Relaxed structures from a DFT study of a free-standing (011) film of 12 cation layers cut from non-polar orthorhombic (Pbcn) ZrO2; indexed on a 5.0 × 5.6 × 5.2 Å cell, bare

They can include metastable forms, forms that only their symmetry keeps from distorting, and reference structures, such as a clean host or a free molecule. Many lattices were held, and may come from another functional. Learned potentials proposed many of the starting structures, and made any amorphous part.

A film (48 O and 24 Zr atoms), relaxed in r2SCAN+rVV10:
72
Lattice="5.0287 0 0 0 7.6415 0 0 0 34.2" pbc="T T F"
O 3.423 3.042 7.002
O 1.091 0.084 7.207
O 1.026 4.257 7.27
Zr 4.701 1.703 7.569
Zr 0.1 5.991 7.597
O 3.669 7.592 7.661
Zr 2.41 3.771 8.663
O 3.861 5.14 8.947
O 1.131 2.014 8.959
Zr 2.277 0.246 9.157
O 1.195 6.109 9.266
O 3.654 2.02 9.382
O 3.544 7.186 10.627
O 1.421 3.907 10.657
Zr 4.882 5.705 10.923
O 1.212 0.479 11.033
Zr 0.154 2.272 10.963
O 3.979 3.973 11.384
O 3.925 1.547 12.446
O 1.214 5.848 12.468
Zr 2.57 0.086 12.587
Zr 2.389 4.146 12.705
O 1.255 2.44 12.836
O 3.721 6.024 12.916
O 1.263 0.153 14.219
O 3.67 3.585 14.234
Zr 4.923 2.008 14.396
Zr 0.098 6.098 14.486
O 1.299 4.445 14.619
O 3.789 0.313 14.705
O 1.253 2.114 15.982
O 3.833 5.585 16.009
Zr 2.61 3.977 16.163
Zr 2.401 0.408 16.257
O 1.176 6.433 16.402
O 3.759 2.275 16.455
O 1.245 4.08 17.745
O 3.692 7.564 17.798
Zr 4.917 5.947 17.945
Zr 0.097 2.38 18.036
O 1.321 0.771 18.191
O 3.768 4.243 18.218
O 1.277 6.043 19.496
O 3.817 1.912 19.581
Zr 2.617 0.26 19.713
Zr 2.412 4.347 19.805
O 1.161 2.769 19.965
O 3.781 6.203 19.983
O 1.213 0.333 21.286
O 3.772 3.914 21.364
Zr 4.912 2.212 21.496
Zr 0.062 6.273 21.611
O 3.736 0.511 21.731
O 1.412 4.806 21.755
O 1.471 2.383 22.818
Zr 2.673 4.086 23.237
O 3.731 5.879 23.166
Zr 2.377 0.652 23.278
O 3.941 2.45 23.545
O 1.037 6.812 23.573
O 1.146 4.335 24.817
O 3.717 0.248 24.936
Zr 4.799 6.111 25.043
O 3.652 4.345 25.241
O 1.355 1.217 25.255
Zr 4.93 2.586 25.536
O 1.16 6.408 26.539
Zr 2.622 0.366 26.606
Zr 2.193 4.656 26.631
O 3.548 2.101 26.932
O 3.611 6.272 26.995
O 0.913 3.318 27.198
